Relaxed point defects in MgSiN2 (Pna21)

Each is one defect in a periodic cell, named by the atoms that it adds and removes. Nearby atoms may have rearranged, and its site needn't be the most stable one. Unless it was free, the lattice is the bulk crystal's, which may come from another functional.

One N vacancy (Mg32N63Si32, net moment 1 μB), relaxed in r2SCAN:
127
Lattice="0 6.4532 -9.9699 0 0 -19.9399 -10.5441 -12.9065 9.9699" pbc="T T T"
Si -0.366 5.657 -27.312
N -0.291 5.774 -25.565
Si -2.276 2.413 -24.921
N -2.393 2.616 -23.194
Mg -3.083 0.795 -22.486
Mg -0.452 2.442 -22.526
Si -5.638 -0.808 -22.43
Si -0.372 5.649 -22.422
N -5.526 -0.614 -20.7
N -0.257 5.846 -20.692
N -3.217 1.005 -20.383
N -0.605 2.261 -20.448
Mg -4.807 -2.422 -19.994
Mg -2.162 -0.773 -19.978
Si -2.279 2.424 -19.954
Si -7.517 -4.027 -19.949
N -7.672 -3.866 -18.214
N -2.36 2.598 -18.215
N -4.698 -2.225 -17.886
N -2.053 -0.99 -17.866
Mg -8.454 -5.698 -17.567
Mg -0.413 2.366 -17.565
Mg -5.732 -4.034 -17.512
Mg -3.089 0.792 -17.491
Si -3.008 -2.415 -17.435
Si -5.645 -0.814 -17.442
Si -0.371 5.632 -17.445
N -2.907 -2.619 -15.71
N -5.532 -0.617 -15.713
N -0.254 5.828 -15.714
N -8.512 -5.464 -15.426
N -5.862 -4.244 -15.403
N -3.219 1 -15.387
N -0.582 2.191 -15.426
Mg -10.083 -8.919 -14.982
Mg -7.466 -7.241 -15.021
Si -4.906 -5.65 -14.955
Si -7.555 -4.054 -14.966
Mg -4.843 -2.446 -15.018
Mg -2.226 -0.811 -14.975
Si -2.264 2.409 -14.955
N -5.015 -5.838 -13.225
N -7.666 -3.853 -13.232
N -2.366 2.62 -13.223
N -9.962 -8.67 -12.889
N -7.327 -7.452 -12.91
N -4.702 -2.222 -12.913
N -2.069 -1 -12.878
Si -8.271 -8.864 -12.457
Mg -8.356 -5.664 -12.505
Mg -5.726 -4.021 -12.527
Si -3.017 -2.416 -12.453
Si -5.642 -0.809 -12.464
Mg -3.083 0.804 -12.516
Mg -0.441 2.444 -12.492
Si -0.359 5.661 -12.44
N -8.15 -9.055 -10.728
N -2.92 -2.607 -10.724
N -5.521 -0.607 -10.736
N -0.225 5.886 -10.697
N -8.483 -5.451 -10.402
N -5.853 -4.233 -10.414
N -3.203 1.015 -10.41
N -0.565 2.236 -10.39
Si -10.125 -11.998 -9.986
Mg -10.094 -8.88 -10.04
Mg -7.455 -7.244 -10.022
Si -4.904 -5.644 -9.967
Si -7.541 -4.036 -9.965
Mg -4.842 -2.43 -10.025
Mg -2.195 -0.793 -10.036
Si -2.258 2.426 -9.957
N -5.022 -5.841 -8.236
N -7.657 -3.84 -8.236
N -2.378 2.617 -8.228
N -9.974 -8.689 -7.927
N -7.335 -7.471 -7.917
N -4.693 -2.229 -7.92
N -2.059 -1.01 -7.925
Si -8.287 -8.885 -7.481
Mg -8.354 -5.665 -7.535
Mg -5.721 -4.021 -7.537
Si -2.995 -2.426 -7.478
Si -5.643 -0.81 -7.48
Mg -3.078 0.79 -7.536
Mg -0.445 2.436 -7.531
N -8.175 -9.078 -5.751
N -2.885 -2.618 -5.747
N -5.531 -0.621 -5.749
N -8.483 -5.449 -5.423
N -5.847 -4.232 -5.433
N -3.216 0.998 -5.429
N -0.582 2.214 -5.421
Mg -7.469 -7.26 -5.054
Si -10.19 -12.119 -4.962
Mg -10.111 -8.906 -5.048
Si -4.908 -5.645 -4.98
Si -7.531 -4.033 -4.985
Mg -4.822 -2.436 -5.046
Mg -2.187 -0.796 -5.036
N -5.021 -5.833 -3.25
N -7.645 -3.83 -3.258
N -10.288 -12.276 -3.228
N -9.971 -8.667 -2.926
N -7.329 -7.469 -2.946
N -4.684 -2.218 -2.934
N -2.048 -0.993 -2.921
Mg -8.338 -5.661 -2.595
Si -8.281 -8.876 -2.494
Mg -5.713 -4.011 -2.545
Si -2.993 -2.409 -2.484
N -8.164 -9.067 -0.763
N -2.871 -2.597 -0.752
N -8.433 -5.434 -0.512
N -5.825 -4.214 -0.434
Mg -7.458 -7.241 -0.087
Si -10.174 -12.094 0.014
Mg -10.093 -8.857 -0.034
Si -4.892 -5.638 0.003
N -10.289 -12.297 1.743
N -5.009 -5.844 1.73
N -7.338 -7.453 2.032
N -9.966 -8.66 2.075
Si -8.275 -8.868 2.499
N -8.156 -9.064 4.225
Si -10.176 -12.106 4.986
N -10.283 -12.288 6.716
